Relaxed structures: Fd-3m LuRh2(100) on Fm-3m CaO(100)

2 cells of LuRh2(100) on 5 of CaO(100), with [010] along [01-3]; the film is strained by +2.6% and +2.6% in the plane and −2.8% along its normal. The learned potential PET-MAD placed the film on the substrate, for up to three pairs of terminations. DFT then relaxed up to 6 Å on each side of the interface, with the rest of the substrate held and the rest of the film rigid, and the same atoms of each slab alone.

The interface (40 Ca, 14 Lu, 40 O and 28 Rh atoms), relaxed in r2SCAN+rVV10:
122
Lattice="3.3892 6.7783 0 -6.7783 3.3892 0 0 0 44.8" pbc="T T F"
Ca -1.694 1.692 7.261
O -3.39 3.386 7.292
O -0.001 3.386 7.292
Ca -5.083 5.081 7.261
Ca -1.694 5.081 7.261
Ca 1.696 5.081 7.261
O -3.39 6.775 7.292
O -0.001 6.775 7.292
O 3.389 6.775 7.292
Ca -1.694 8.47 7.261
O -1.695 1.694 9.637
Ca -6.778 3.388 9.627
Ca -3.389 3.388 9.627
Ca 0.001 3.388 9.627
O -5.085 5.084 9.637
O -1.695 5.084 9.637
O 1.694 5.084 9.637
Ca -3.389 6.777 9.627
Ca 0.001 6.777 9.627
O -1.695 8.473 9.637
O 0 0 12.019
Ca -1.695 1.695 12.019
O -3.389 3.389 12.019
O 0 3.389 12.019
Ca -5.084 5.084 12.019
Ca -1.695 5.084 12.019
Ca 1.695 5.084 12.019
O -3.389 6.778 12.019
O 0 6.778 12.019
Ca -1.695 8.473 12.019
Ca 0 0 14.416
O -1.695 1.695 14.416
Ca -3.389 3.389 14.416
Ca 0 3.389 14.416
O -5.084 5.084 14.416
O -1.695 5.084 14.416
O 1.695 5.084 14.416
Ca -3.389 6.778 14.416
Ca 0 6.778 14.416
O -1.695 8.473 14.416
O 0 0 16.812
Ca -1.695 1.695 16.812
O -3.389 3.389 16.812
O 0 3.389 16.812
Ca -5.084 5.084 16.812
Ca -1.695 5.084 16.812
Ca 1.695 5.084 16.812
O -3.389 6.778 16.812
O 0 6.778 16.812
Ca -1.695 8.473 16.812
Ca 0 0 19.209
O -1.695 1.695 19.209
Ca -3.389 3.389 19.209
Ca 0 3.389 19.209
O -5.084 5.084 19.209
O -1.695 5.084 19.209
O 1.695 5.084 19.209
Ca -3.389 6.778 19.209
Ca 0 6.778 19.209
O -1.695 8.473 19.209
Ca -5.106 5.113 21.534
Ca -1.716 1.698 21.624
O -3.388 3.395 21.574
O -0.013 3.411 21.62
Ca -1.686 5.077 21.569
Ca 1.709 5.095 21.625
O -3.39 6.791 21.588
O 0.024 6.766 21.639
O 3.348 6.794 21.62
Ca -1.704 8.478 21.58
O -5.107 5.153 23.758
O -1.711 8.483 23.845
Ca -3.514 3.508 23.916
O -1.692 5.059 23.884
Ca 0.005 3.394 24.031
Ca -6.647 3.46 24.04
Ca -3.326 6.688 23.96
O -1.803 1.744 24.119
Ca -0.135 6.772 24.051
O 1.787 5.054 24.191
Lu -2.093 1.997 26.229
Lu 2.072 5.009 26.309
Rh -1.946 4.868 26.402
Rh -4.562 4.876 26.868
Rh -0.076 0.592 27.134
Rh -0.017 6.433 27.133
Lu -1.635 8.672 27.912
Lu -0.034 3.503 28.098
Rh -3.697 6.601 28.531
Rh -2.882 4.041 28.683
Rh -2.019 1.42 28.865
Rh 2.122 5.73 28.872
Lu -5.768 4.401 29.712
Lu -0.801 6.134 29.715
Rh -3.767 2.349 30.503
Rh 1.415 3.878 30.532
Rh -2.875 8.198 30.533
Rh -1.242 3.185 30.606
Lu -3.277 5.252 31.436
Lu 1.806 6.947 31.436
Rh 0.536 2.287 32.334
Rh -5.396 3.134 32.334
Rh -0.312 4.828 32.334
Rh -1.159 7.37 32.334
Lu -2.431 2.709 33.259
Lu -4.125 7.793 33.259
Rh -4.567 4.822 34.144
Rh 0.517 6.517 34.144
Rh -0.284 0.603 34.15
Rh -1.979 5.687 34.15
Lu 0.112 3.557 35.065
Lu -1.583 8.641 35.065
Rh -2.007 1.437 35.905
Rh -2.851 3.979 35.899
Rh 2.233 5.673 35.899
Rh -3.702 6.521 35.905
Lu -5.819 4.406 36.888
Lu -0.735 6.1 36.888
Rh -3.775 2.264 37.572
Rh -1.082 3.156 37.571
Rh 1.309 3.959 37.572
Rh -2.777 8.24 37.571

The strained slab of Fd-3m LuRh2(100) alone (14 Lu and 28 Rh atoms), relaxed in r2SCAN+rVV10:
42
Lattice="3.3892 6.7783 0 -6.7783 3.3892 0 0 0 25.6" pbc="T T F"
Lu -2.29 2.104 7.142
Lu -4.189 7.855 7.221
Rh -0.234 0.587 7.924
Rh -4.761 5.014 7.939
Rh -2.042 5.931 7.937
Rh 0.387 6.429 7.925
Lu 0.024 3.586 8.932
Lu -1.623 8.688 8.937
Rh -2.896 3.964 9.441
Rh -2.045 1.4 9.699
Rh 2.195 5.64 9.667
Rh -3.749 6.512 9.775
Lu -5.873 4.465 10.604
Lu -0.816 6.151 10.603
Rh -3.773 2.369 11.442
Rh -1.238 3.211 11.442
Rh 1.311 4.04 11.502
Rh -2.92 8.275 11.503
Lu -3.347 5.316 12.366
Lu 1.736 7.011 12.366
Rh 0.466 2.351 13.264
Rh -5.466 3.198 13.264
Rh -0.382 4.893 13.264
Rh -1.229 7.434 13.264
Lu -2.501 2.773 14.188
Lu -4.195 7.857 14.188
Rh -0.355 0.667 15.079
Rh -4.637 4.886 15.073
Rh -2.049 5.751 15.079
Rh 0.447 6.581 15.073
Lu 0.042 3.621 15.994
Lu -1.653 8.705 15.994
Rh -2.077 1.501 16.834
Rh -2.921 4.043 16.828
Rh 2.163 5.737 16.828
Rh -3.772 6.585 16.834
Lu -5.889 4.47 17.817
Lu -0.805 6.164 17.817
Rh -3.845 2.328 18.501
Rh -1.152 3.22 18.5
Rh 1.239 4.023 18.501
Rh -2.847 8.304 18.5

The interface (40 Ca, 14 Lu, 40 O and 28 Rh atoms), relaxed in r2SCAN+rVV10:
122
Lattice="3.3892 6.7783 0 -6.7783 3.3892 0 0 0 44.8" pbc="T T F"
Ca -1.694 1.692 7.208
O -3.39 3.386 7.239
O -0.001 3.386 7.239
Ca -5.083 5.081 7.208
Ca -1.694 5.081 7.208
Ca 1.696 5.081 7.208
O -3.39 6.775 7.239
O -0.001 6.775 7.239
O 3.389 6.775 7.239
Ca -1.694 8.47 7.208
O -1.695 1.694 9.584
Ca -6.778 3.388 9.574
Ca -3.389 3.388 9.574
Ca 0.001 3.388 9.574
O -5.085 5.084 9.584
O -1.695 5.084 9.584
O 1.694 5.084 9.584
Ca -3.389 6.777 9.574
Ca 0.001 6.777 9.574
O -1.695 8.473 9.584
O 0 0 11.966
Ca -1.695 1.695 11.966
O -3.389 3.389 11.966
O 0 3.389 11.966
Ca -5.084 5.084 11.966
Ca -1.695 5.084 11.966
Ca 1.695 5.084 11.966
O -3.389 6.778 11.966
O 0 6.778 11.966
Ca -1.695 8.473 11.966
Ca 0 0 14.362
O -1.695 1.695 14.362
Ca -3.389 3.389 14.362
Ca 0 3.389 14.362
O -5.084 5.084 14.362
O -1.695 5.084 14.362
O 1.695 5.084 14.362
Ca -3.389 6.778 14.362
Ca 0 6.778 14.362
O -1.695 8.473 14.362
O 0 0 16.759
Ca -1.695 1.695 16.759
O -3.389 3.389 16.759
O 0 3.389 16.759
Ca -5.084 5.084 16.759
Ca -1.695 5.084 16.759
Ca 1.695 5.084 16.759
O -3.389 6.778 16.759
O 0 6.778 16.759
Ca -1.695 8.473 16.759
Ca 0 0 19.155
O -1.695 1.695 19.155
Ca -3.389 3.389 19.155
Ca 0 3.389 19.155
O -5.084 5.084 19.155
O -1.695 5.084 19.155
O 1.695 5.084 19.155
Ca -3.389 6.778 19.155
Ca 0 6.778 19.155
O -1.695 8.473 19.155
Ca -1.696 1.671 21.539
O 0.011 3.374 21.502
Ca -1.7 5.11 21.471
Ca 1.724 5.067 21.535
O 0.021 6.782 21.547
O -3.428 3.384 21.55
Ca -5.108 5.079 21.568
O -3.394 6.784 21.564
Ca -1.681 8.459 21.578
O -3.36 10.135 21.603
O -1.698 5.14 23.672
O -1.673 1.652 23.816
Ca -0.1 3.485 23.817
Ca -3.358 3.505 23.899
O 1.752 4.97 23.875
Ca -3.315 6.725 24.031
Ca 0.065 6.671 23.98
O -5.183 5.06 24.106
Ca 3.299 6.705 24.088
O -1.579 8.43 24.212
Rh -1.826 2.458 25.9
Rh 1.652 4.539 26.078
Lu -5.624 5.4 26.25
Lu -1.101 8.432 26.363
Rh -1.094 4.88 26.995
Rh 0.941 6.671 27.104
Rh -3.51 4.08 27.34
Rh -3.269 9.894 27.312
Lu -3.445 6.997 28.096
Lu -1.575 2.103 28.376
Rh 0.647 4.241 28.743
Rh -0.607 6.64 29.046
Rh -4.7 2.462 29.087
Rh -5.484 4.942 29.054
Lu 2.517 6.203 29.915
Lu -2.548 4.63 29.965
Rh -3.005 1.557 30.84
Rh -0.421 2.604 30.788
Rh -4.682 6.732 30.797
Rh -2.171 7.574 30.831
Lu -5.103 3.769 31.692
Lu -0.019 5.464 31.692
Rh -1.29 0.803 32.59
Rh -2.137 3.345 32.59
Rh -2.984 5.887 32.59
Rh -3.832 8.429 32.59
Lu 0.759 2.898 33.516
Lu -0.936 7.981 33.516
Rh -6.351 3.352 34.405
Rh -3.827 4.192 34.423
Rh -1.268 5.046 34.405
Rh 1.257 5.886 34.423
Lu -1.833 2.03 35.198
Lu -3.527 7.114 35.198
Rh -4.687 2.43 36.169
Rh 0.397 4.125 36.169
Rh -5.568 5.075 36.177
Rh -0.484 6.769 36.177
Lu -2.551 4.614 36.993
Lu 2.533 6.308 36.993
Rh -0.969 2.319 37.587
Rh -2.663 7.403 37.587

The strained slab of Fd-3m LuRh2(100) alone (14 Lu and 28 Rh atoms), relaxed in r2SCAN+rVV10:
42
Lattice="3.3892 6.7783 0 -6.7783 3.3892 0 0 0 25.6" pbc="T T F"
Rh -1.321 0.847 6.922
Rh -2.089 3.159 6.923
Lu 0.715 2.815 7.546
Lu -0.751 7.961 7.546
Rh -3.807 4.257 8.431
Rh -1.372 5.074 8.422
Rh 1.354 5.716 8.432
Rh -2.987 9.915 8.422
Lu -3.413 7.083 9.326
Lu -1.716 2 9.381
Rh -4.579 2.436 10.121
Rh 0.315 4.071 10.121
Rh -5.625 4.948 10.121
Rh -0.354 6.708 10.126
Lu -2.561 4.582 11.059
Lu 2.547 6.206 11.059
Rh -4.704 6.652 11.921
Rh -2.132 7.51 11.9
Rh -3.013 1.568 12.031
Rh -0.437 2.426 11.998
Lu -5.087 3.7 12.838
Lu -0.003 5.395 12.838
Rh -1.274 0.735 13.736
Rh -2.122 3.277 13.736
Rh -2.969 5.819 13.736
Rh -3.816 8.361 13.736
Lu 0.774 2.829 14.661
Lu -0.921 7.913 14.661
Rh -6.336 3.283 15.55
Rh -3.811 4.123 15.568
Rh -1.252 4.978 15.55
Rh 1.272 5.818 15.568
Lu -1.817 1.961 16.344
Lu -3.512 7.045 16.344
Rh -4.671 2.362 17.314
Rh 0.412 4.056 17.314
Rh -5.553 5.006 17.322
Rh -0.469 6.701 17.322
Lu -2.535 4.545 18.139
Lu 2.548 6.239 18.139
Rh -0.953 2.251 18.732
Rh -2.648 7.334 18.732

The interface (40 Ca, 14 Lu, 40 O and 28 Rh atoms), relaxed in r2SCAN+rVV10:
122
Lattice="3.3892 6.7783 0 -6.7783 3.3892 0 0 0 44.8" pbc="T T F"
Ca -1.694 1.692 7.244
Ca -5.083 5.081 7.244
Ca -1.694 5.081 7.244
Ca 1.696 5.081 7.244
Ca -1.694 8.47 7.244
O -3.39 3.386 7.275
O -0.001 3.386 7.275
O -3.39 6.775 7.275
O -0.001 6.775 7.275
O 3.389 6.775 7.275
O -1.695 1.694 9.62
Ca -6.778 3.388 9.61
Ca -3.389 3.388 9.61
Ca 0.001 3.388 9.61
O -5.085 5.084 9.62
O -1.695 5.084 9.62
O 1.694 5.084 9.62
Ca -3.389 6.777 9.61
Ca 0.001 6.777 9.61
O -1.695 8.473 9.62
O 0 0 12.002
Ca -1.695 1.695 12.002
O -3.389 3.389 12.002
O 0 3.389 12.002
Ca -5.084 5.084 12.002
Ca -1.695 5.084 12.002
Ca 1.695 5.084 12.002
O -3.389 6.778 12.002
O 0 6.778 12.002
Ca -1.695 8.473 12.002
Ca 0 0 14.398
O -1.695 1.695 14.398
Ca -3.389 3.389 14.398
Ca 0 3.389 14.398
O -5.084 5.084 14.398
O -1.695 5.084 14.398
O 1.695 5.084 14.398
Ca -3.389 6.778 14.398
Ca 0 6.778 14.398
O -1.695 8.473 14.398
O 0 0 16.795
Ca -1.695 1.695 16.795
O -3.389 3.389 16.795
O 0 3.389 16.795
Ca -5.084 5.084 16.795
Ca -1.695 5.084 16.795
Ca 1.695 5.084 16.795
O -3.389 6.778 16.795
O 0 6.778 16.795
Ca -1.695 8.473 16.795
Ca 0 0 19.191
O -1.695 1.695 19.191
Ca -3.389 3.389 19.191
Ca 0 3.389 19.191
O -5.084 5.084 19.191
O -1.695 5.084 19.191
O 1.695 5.084 19.191
Ca -3.389 6.778 19.191
Ca 0 6.778 19.191
O -1.695 8.473 19.191
Ca -5.077 5.095 21.532
O -0.028 0.017 21.556
Ca -1.698 1.698 21.555
O -3.359 3.359 21.58
O -0.022 3.383 21.592
Ca -1.675 5.079 21.599
Ca 1.686 5.094 21.589
O -3.371 6.787 21.568
O 0.013 6.803 21.635
Ca -1.698 8.467 21.582
O -5.075 5.112 23.749
Ca 0.024 0.056 23.912
O -1.67 5.045 23.933
O 1.731 5.114 23.901
Ca -3.406 6.756 23.938
O -1.755 8.469 23.92
Ca -3.451 3.424 23.964
Ca 0.11 3.367 24.033
Ca -0.065 6.775 24.112
O -1.658 1.646 24.4
Rh -1.23 4.818 26.088
Rh 1.606 5.169 26.081
Rh -2.374 8.981 26.08
Lu -1.6 1.617 26.574
Rh -3.478 3.778 26.635
Lu -3.162 6.594 27.222
Rh 0.493 3.607 27.823
Rh -5.632 4.365 27.8
Rh -0.089 6.201 27.874
Rh -1.026 8.711 28.133
Lu 2.696 5.852 28.67
Lu -2.233 3.958 28.897
Rh -4.528 6.119 29.639
Rh -0.286 1.918 29.7
Rh -1.908 6.898 29.741
Rh 0.644 7.764 29.746
Lu -4.938 3.174 30.564
Lu 0.265 4.842 30.566
Rh -1.946 2.702 31.493
Rh -2.793 5.244 31.493
Rh 2.291 6.938 31.493
Rh -3.64 7.786 31.493
Lu 1.02 2.278 32.391
Lu -0.675 7.362 32.391
Rh -3.648 3.546 33.296
Rh -1.091 4.403 33.294
Rh 1.435 5.24 33.296
Rh -2.786 9.487 33.294
Lu -1.521 1.434 34.167
Lu -3.216 6.518 34.167
Rh 0.596 3.533 35.125
Rh -5.338 4.412 35.127
Rh -0.254 6.107 35.127
Rh -1.099 8.617 35.125
Lu -2.376 3.973 35.842
Lu 2.708 5.667 35.842
Rh -0.34 1.82 36.859
Rh -4.405 6.127 36.858
Rh -2.034 6.904 36.859
Rh 0.679 7.822 36.858
Lu -4.913 3.111 37.564
Lu 0.171 4.805 37.564

The strained slab of Fd-3m LuRh2(100) alone (14 Lu and 28 Rh atoms), relaxed in r2SCAN+rVV10:
42
Lattice="3.3892 6.7783 0 -6.7783 3.3892 0 0 0 25.6" pbc="T T F"
Rh -3.536 3.59 7.18
Rh -1.147 4.39 7.181
Rh 1.548 5.285 7.18
Rh -2.841 9.474 7.181
Lu -1.496 1.448 7.825
Lu -3.191 6.531 7.825
Rh 0.624 3.566 8.85
Rh -1.071 8.65 8.85
Rh -5.306 4.414 8.851
Rh -0.222 6.108 8.851
Lu -2.341 3.99 9.642
Lu 2.743 5.685 9.642
Rh -0.271 1.855 10.553
Rh -4.412 6.125 10.554
Rh -1.966 6.939 10.553
Rh 0.672 7.82 10.554
Lu -4.883 3.143 11.441
Lu 0.201 4.838 11.441
Rh -1.917 2.72 12.383
Rh -2.764 5.261 12.383
Rh 2.32 6.956 12.383
Rh -3.611 7.803 12.383
Lu 1.049 2.296 13.281
Lu -0.646 7.38 13.281
Rh -3.619 3.563 14.186
Rh -1.062 4.42 14.184
Rh 1.465 5.258 14.186
Rh -2.757 9.504 14.184
Lu -1.492 1.452 15.056
Lu -3.186 6.535 15.056
Rh 0.625 3.551 16.014
Rh -5.309 4.43 16.017
Rh -0.225 6.125 16.017
Rh -1.07 8.634 16.014
Lu -2.347 3.99 16.732
Lu 2.737 5.685 16.732
Rh -0.311 1.837 17.749
Rh -4.376 6.145 17.747
Rh -2.005 6.921 17.749
Rh 0.708 7.839 17.747
Lu -4.884 3.128 18.453
Lu 0.2 4.823 18.453
